Relaxed structures: Pm-3m MgAg(110) on P-3m1 MgBr2(0001)

4 cells of MgAg(110) on 5 of MgBr2(0001), with [001] along [1-100]; the film is strained by +2.9% and +0.8% in the plane and −0.7% along its normal. The learned potential PET-MAD placed the film on the substrate, for up to three pairs of terminations. DFT then relaxed up to 6 Å on each side of the interface, with the rest of the substrate held and the rest of the film rigid, and the same atoms of each slab alone.

The interface (20 Ag, 30 Br and 35 Mg atoms), relaxed in r2SCAN+rVV10:
85
Lattice="0 6.6227 0 -9.5591 -3.3114 0 0 0 40.96" pbc="T T F"
Br -7.645 -2.206 6.603
Br -9.557 1.105 6.603
Br -5.733 1.105 6.603
Br -1.91 1.105 6.603
Br -3.821 4.416 6.603
Mg -7.647 0.002 8.106
Mg -3.823 0.002 8.106
Mg 0 0.002 8.106
Mg -5.735 3.314 8.106
Mg -1.912 3.314 8.106
Br -9.557 -1.103 9.601
Br -5.733 -1.103 9.601
Br -7.645 2.209 9.601
Br -3.821 2.209 9.601
Br -1.909 5.52 9.601
Br -7.647 -2.208 12.861
Br -5.735 1.104 12.861
Br -1.912 1.104 12.861
Br -3.824 4.415 12.861
Br 0 4.415 12.861
Mg -7.647 0 14.358
Mg -3.824 0 14.358
Mg 0 0 14.358
Mg -5.735 3.311 14.358
Mg -1.912 3.311 14.358
Br -5.735 -1.104 15.855
Br -7.647 2.208 15.855
Br -3.824 2.208 15.855
Br 0 2.208 15.855
Br -1.912 5.519 15.855
Br -7.646 -2.221 18.959
Br -5.735 1.091 18.961
Br -1.911 1.088 18.962
Br -3.821 4.416 18.969
Br 0.001 4.415 18.967
Mg -7.65 -0.014 20.451
Mg -3.826 0.001 20.464
Mg -9.555 3.311 20.461
Mg -5.731 3.298 20.45
Mg -1.91 3.294 20.45
Br -7.638 2.196 21.948
Br -3.819 2.201 21.947
Br -0.003 2.199 21.946
Br -5.744 -1.116 21.951
Br -1.911 5.509 21.959
Mg -6.677 -1.177 25.318
Mg -6.68 2.133 25.32
Mg -1.901 2.134 25.344
Mg -1.897 5.443 25.298
Ag -9.069 -2.833 25.446
Ag -9.068 0.478 25.446
Ag -4.286 0.471 25.448
Ag -4.29 3.795 25.446
Ag -6.681 0.477 27.649
Ag -1.903 0.467 27.647
Ag -6.681 3.79 27.645
Ag -1.901 3.8 27.648
Mg -9.073 -1.178 27.673
Mg -4.293 -1.178 27.67
Mg -9.069 2.134 27.667
Mg -4.29 2.134 27.672
Ag -9.071 -2.833 29.986
Mg -6.681 -1.177 29.986
Ag -9.071 0.478 29.986
Ag -4.292 0.478 29.986
Mg -6.681 2.134 29.986
Mg -1.902 2.134 29.986
Ag -4.292 3.79 29.986
Mg -1.902 5.445 29.986
Mg -9.072 -1.178 32.237
Mg -4.292 -1.178 32.237
Mg -9.072 2.134 32.237
Mg -4.292 2.134 32.237
Ag -6.681 0.479 32.303
Ag -1.902 0.479 32.303
Ag -6.681 3.79 32.303
Ag -1.902 3.79 32.303
Ag -9.076 -2.833 34.439
Ag -9.076 0.479 34.439
Ag -4.296 0.479 34.439
Ag -4.296 3.79 34.439
Mg -6.686 -1.178 34.613
Mg -6.686 2.133 34.613
Mg -1.907 2.133 34.613
Mg -1.907 5.444 34.613

The strained slab of Pm-3m MgAg(110) alone (20 Ag and 20 Mg atoms), relaxed in r2SCAN+rVV10:
40
Lattice="0 6.6227 0 -9.5591 -3.3114 0 0 0 22.4" pbc="T T F"
Mg -6.69 -1.178 6.488
Mg -6.69 2.134 6.488
Mg -1.911 2.134 6.488
Mg -1.911 5.445 6.488
Ag -9.08 -2.833 6.666
Ag -9.08 0.478 6.666
Ag -4.301 0.478 6.666
Ag -4.301 3.789 6.666
Ag -6.687 0.478 8.846
Ag -1.907 0.478 8.846
Ag -6.687 3.789 8.846
Ag -1.907 3.789 8.846
Mg -9.077 -1.178 8.888
Mg -4.298 -1.178 8.888
Mg -9.077 2.134 8.888
Mg -4.298 2.134 8.888
Ag -9.078 -2.833 11.2
Mg -6.689 -1.178 11.2
Ag -9.078 0.478 11.2
Ag -4.299 0.478 11.2
Mg -6.689 2.134 11.2
Mg -1.909 2.134 11.2
Ag -4.299 3.789 11.2
Mg -1.909 5.445 11.2
Mg -9.079 -1.178 13.451
Mg -4.299 -1.178 13.451
Ag -6.688 0.478 13.517
Ag -1.909 0.478 13.517
Mg -9.079 2.133 13.451
Mg -4.299 2.133 13.451
Ag -6.688 3.79 13.517
Ag -1.909 3.79 13.517
Ag -9.083 -2.833 15.653
Ag -9.083 0.478 15.653
Ag -4.304 0.478 15.653
Ag -4.304 3.79 15.653
Mg -6.693 -1.179 15.827
Mg -6.693 2.133 15.827
Mg -1.914 2.133 15.827
Mg -1.914 5.444 15.827
